Relaxed crystal structures

PbTi3O7 (Cm), relaxed in HSE06:
{"group": "Cm", "cell": {"a": 14.745, "b": 3.803, "c": 9.673, "beta": 99.62}, "sites": [["Pb", "2a", 0.544, 0, 0.794], ["Pb", "2a", 0.494, 0, 0.2535], ["Ti", "2a", 0.8817, 0, 0.9476], ["Ti", "2a", 0.1391, 0, 0.0779], ["Ti", "2a", 0.2588, 0, 0.7558], ["Ti", "2a", 0.7771, 0, 0.2682], ["Ti", "2a", 0.9892, 0, 0.5272], ["Ti", "2a", 0.1913, 0, 0.4648], ["O", "2a", 0.3801, 0, 0.8953], ["O", "2a", 0.6453, 0, 0.131], ["O", "2a", 0.7736, 0, 0.8003], ["O", "2a", 0.2452, 0, 0.2558], ["O", "2a", 0.5042, 0, 0.5184], ["O", "2a", 0.7065, 0, 0.4207], ["O", "2a", 0.0116, 0, 0.0192], ["O", "2a", 0.1786, 0, 0.9221], ["O", "2a", 0.8358, 0, 0.1016], ["O", "2a", 0.9623, 0, 0.7004], ["O", "2a", 0.0695, 0, 0.3572], ["O", "2a", 0.1384, 0, 0.6272], ["O", "2a", 0.8864, 0, 0.38], ["O", "2a", 0.3001, 0, 0.5958]]}

Bi3NbO7 (P21), relaxed in HSE06:
{"group": "P2_1", "cell": {"a": 6.714, "b": 7.696, "c": 6.739, "beta": 107.64}, "sites": [["Bi", "2a", 0.0015, 0, 0.0026], ["Bi", "2a", 0.4625, 0.2436, 0.9315], ["Bi", "2a", 0.4833, 0.9969, 0.483], ["Nb", "2a", 0.0138, 0.7558, 0.5045], ["O", "2a", 0.0009, 0.289, 0.2186], ["O", "2a", 0.057, 0.9879, 0.4503], ["O", "2a", 0.0721, 0.1899, 0.8003], ["O", "2a", 0.3008, 0.6939, 0.5668], ["O", "2a", 0.32, 0.2889, 0.592], ["O", "2a", 0.3529, 0.9679, 0.1251], ["O", "2a", 0.3631, 0.5459, 0.1589]]}

NbSb3O7 (P-1), relaxed in HSE06:
{"group": "P-1", "cell": {"a": 6.637, "b": 7.587, "c": 7.497, "alpha": 74.49, "beta": 88.9, "gamma": 74.94}, "sites": [["Sb", "2i", 0.2485, 0.5387, 0.3599], ["Sb", "2i", 0.2745, 0.602, 0.8024], ["Sb", "2i", 0.5324, -0.0268, 0.7611], ["Nb", "1a", 0, 0, 0], ["Nb", "1b", 0, 0, 0.5], ["O", "2i", 0.0983, 0.9374, 0.7622], ["O", "2i", 0.1724, 0.728, 0.5234], ["O", "2i", 0.1237, 0.7378, 0.1382], ["O", "2i", 0.245, 0.0818, 0.4145], ["O", "2i", 0.263, 0.0635, 0.0375], ["O", "2i", 0.4818, 0.3013, 0.175], ["O", "2i", 0.474, 0.4172, 0.6891]]}

PbTi3O7 (R-3m), relaxed in HSE06:
{"group": "R-3m", "cell": {"a": 5.688, "c": 26.577}, "sites": [["Pb", "6c", 0, 0, 0.2137], ["Ti", "9e", 0.5, 0, 0], ["Ti", "6c", 0, 0, 0.0903], ["Ti", "3b", 0, 0, 0.5], ["O", "6c", 0, 0, 0.3696], ["O", "18h", 0.8289, 0.1711, 0.0411], ["O", "18h", 0.1624, 0.8376, 0.1266]]}

PbTi3O7 (C2/c), relaxed in r2SCAN:
{"group": "C2/c", "cell": {"a": 12.814, "b": 7.228, "c": 11.481, "beta": 103.01}, "sites": [["Pb", "8f", 0.3701, 0.1255, 0.4919], ["Ti", "8f", 0.1106, 0.1125, 0.988], ["Ti", "8f", 0.2486, 0.1284, 0.7617], ["Ti", "4e", 0.5, 0.0399, 0.25], ["Ti", "4e", 0, 0.116, 0.25], ["O", "8f", 0.2996, 0.1356, 0.2797], ["O", "8f", 0.4759, 0.1622, 0.1104], ["O", "8f", 0.1979, 0.0605, 0.5766], ["O", "8f", 0.4008, 0.1606, 0.7306], ["O", "8f", 0.6887, 0.1914, 0.5799], ["O", "8f", 0.9929, 0.1064, 0.416], ["O", "8f", 0.1216, 0.0432, 0.815]]}

CdTi3O7 (Cc), relaxed in HSE06:
{"group": "Cc", "cell": {"a": 12.489, "b": 7.087, "c": 11.173, "beta": 101.88}, "sites": [["Cd", "4a", 0.372, 0.119, 0.495], ["Cd", "4a", 0.6302, 0.1125, 0.0046], ["Ti", "4a", 0.1148, 0.1027, 0.9827], ["Ti", "4a", 0.8889, 0.1033, 0.5176], ["Ti", "4a", 0.2541, 0.1399, 0.7603], ["Ti", "4a", 0.7472, 0.1341, 0.7407], ["Ti", "4a", 0.4779, 0.051, 0.2525], ["Ti", "4a", 0.0033, 0.1172, 0.2494], ["O", "4a", 0.3231, 0.1222, 0.2792], ["O", "4a", 0.7103, 0.1237, 0.2154], ["O", "4a", 0.4813, 0.1425, 0.1049], ["O", "4a", 0.5304, 0.151, 0.403], ["O", "4a", 0.2029, 0.0788, 0.5621], ["O", "4a", 0.7994, 0.0798, 0.9385], ["O", "4a", 0.3967, 0.1762, 0.712], ["O", "4a", 0.597, 0.1541, 0.783], ["O", "4a", 0.6932, 0.2018, 0.5865], ["O", "4a", 0.3119, 0.1949, 0.9209], ["O", "4a", 0.9932, 0.1041, 0.4159], ["O", "4a", 0.0102, 0.1033, 0.0833], ["O", "4a", 0.1248, 0.0473, 0.8087], ["O", "4a", 0.8863, 0.0604, 0.6914]]}

ZnTi3O7 (Cc), relaxed in HSE06:
{"group": "Cc", "cell": {"a": 12.293, "b": 5, "c": 7.336, "beta": 95.66}, "sites": [["Zn", "4a", 0.9086, 0.4933, 0.113], ["Ti", "4a", 0.0948, 0.4917, 0.9024], ["Ti", "4a", 0.1634, 0.0025, 0.7124], ["Ti", "4a", 0.8772, -0.0061, 0.3301], ["O", "4a", 0.7909, 0.3234, 0.7192], ["O", "4a", 0.8705, 0.8819, 0.5581], ["O", "4a", 0.9456, 0.3296, 0.3879], ["O", "4a", 0.0143, 0.8126, 0.282], ["O", "4a", 0.0864, 0.3396, 0.1348], ["O", "4a", 0.1498, 0.8374, 0.9765], ["O", "4a", 0.2207, 0.323, 0.8323]]}

ZnTi3O7 (Cc), relaxed in HSEsol:
{"group": "Cc", "cell": {"a": 12.153, "b": 4.966, "c": 7.281, "beta": 95.7}, "sites": [["Zn", "4a", 0.9086, 0.4927, 0.113], ["Ti", "4a", 0.0948, 0.4927, 0.9031], ["Ti", "4a", 0.1629, 0.0039, 0.7137], ["Ti", "4a", 0.8758, -0.0057, 0.3293], ["O", "4a", 0.7924, 0.3216, 0.7211], ["O", "4a", 0.8718, 0.8822, 0.5599], ["O", "4a", 0.9469, 0.332, 0.3887], ["O", "4a", 0.0168, 0.815, 0.2821], ["O", "4a", 0.0873, 0.3397, 0.1364], ["O", "4a", 0.1516, 0.8382, 0.9776], ["O", "4a", 0.2231, 0.3237, 0.8331]]}

PbTi3O7 (C2), relaxed in r2SCAN:
{"group": "C2", "cell": {"a": 5.502, "b": 5.524, "c": 8.874, "beta": 106.69}, "sites": [["Pb", "2a", 0, 0, 0], ["Ti", "2b", 0, 0.1839, 0.5], ["Ti", "4c", 0.0933, 0.4899, 0.2338], ["O", "2a", 0, 0.454, 0], ["O", "4c", 0.1162, 0.2122, 0.7336], ["O", "4c", 0.1453, 0.714, 0.789], ["O", "4c", 0.2308, 0.4628, 0.4632]]}

HgTi3O7 (Cc), relaxed in HSE06:
{"group": "Cc", "cell": {"a": 12.572, "b": 7.129, "c": 11.266, "beta": 102.26}, "sites": [["Hg", "4a", 0.372, 0.1143, 0.495], ["Hg", "4a", 0.6321, 0.1108, 0.0033], ["Ti", "4a", 0.1153, 0.0999, 0.9822], ["Ti", "4a", 0.8922, 0.0988, 0.5165], ["Ti", "4a", 0.2565, 0.1426, 0.7622], ["Ti", "4a", 0.7527, 0.135, 0.7378], ["Ti", "4a", 0.4804, 0.0492, 0.2522], ["Ti", "4a", 0.0076, 0.1195, 0.2493], ["O", "4a", 0.3271, 0.1215, 0.2771], ["O", "4a", 0.7124, 0.1234, 0.218], ["O", "4a", 0.4821, 0.1456, 0.1064], ["O", "4a", 0.5359, 0.1556, 0.3996], ["O", "4a", 0.2035, 0.079, 0.5646], ["O", "4a", 0.8025, 0.0816, 0.9354], ["O", "4a", 0.3992, 0.1787, 0.7175], ["O", "4a", 0.598, 0.155, 0.7788], ["O", "4a", 0.6946, 0.2081, 0.588], ["O", "4a", 0.3142, 0.2018, 0.9211], ["O", "4a", 0.9939, 0.0957, 0.4133], ["O", "4a", 0.0134, 0.099, 0.0847], ["O", "4a", 0.1297, 0.0427, 0.8108], ["O", "4a", 0.8865, 0.0574, 0.6878]]}

Bi3NbO7 (P-1), relaxed in HSE06:
{"group": "P-1", "cell": {"a": 6.666, "b": 7.008, "c": 7.617, "alpha": 73.22, "beta": 88.84, "gamma": 75.27}, "sites": [["Bi", "2i", 0.2601, 0.4955, 0.3783], ["Bi", "2i", 0.2679, 0.5449, 0.8692], ["Bi", "2i", 0.4902, 0.0124, 0.7574], ["Nb", "1a", 0, 0, 0], ["Nb", "1b", 0, 0, 0.5], ["O", "2i", 0.0913, 0.9315, 0.7679], ["O", "2i", 0.1046, 0.7008, 0.5281], ["O", "2i", 0.1045, 0.7006, 0.1249], ["O", "2i", 0.2718, 0.0427, 0.4327], ["O", "2i", 0.274, 0.0471, 0.0335], ["O", "2i", 0.4715, 0.334, 0.1287], ["O", "2i", 0.4748, 0.3818, 0.69]]}

PbTi3O7 (Cm), relaxed in HSE06:
{"group": "Cm", "cell": {"a": 10.04, "b": 5.68, "c": 9.484, "beta": 109.74}, "sites": [["Pb", "2a", 0.24, 0, 0.648], ["Pb", "2a", 0.8151, 0, 0.3786], ["Ti", "4b", 0.2405, 0.2536, -0.0005], ["Ti", "2a", 0.4982, 0, 0.0324], ["Ti", "2a", 0.091, 0, 0.2775], ["Ti", "2a", 0.9189, 0, 0.7475], ["Ti", "2a", 0.518, 0, 0.5112], ["O", "2a", 0.349, 0, 0.1151], ["O", "2a", 0.6121, 0, 0.9044], ["O", "2a", 0.8472, 0, 0.1263], ["O", "2a", 0.1142, 0, 0.8836], ["O", "4b", 0.1094, 0.2528, 0.135], ["O", "4b", 0.86, 0.2548, 0.8883], ["O", "2a", 0.2679, 0, 0.3887], ["O", "2a", 0.6969, 0, 0.6289], ["O", "4b", 0.0256, 0.2404, 0.3896], ["O", "4b", 0.9363, 0.2449, 0.6319]]}
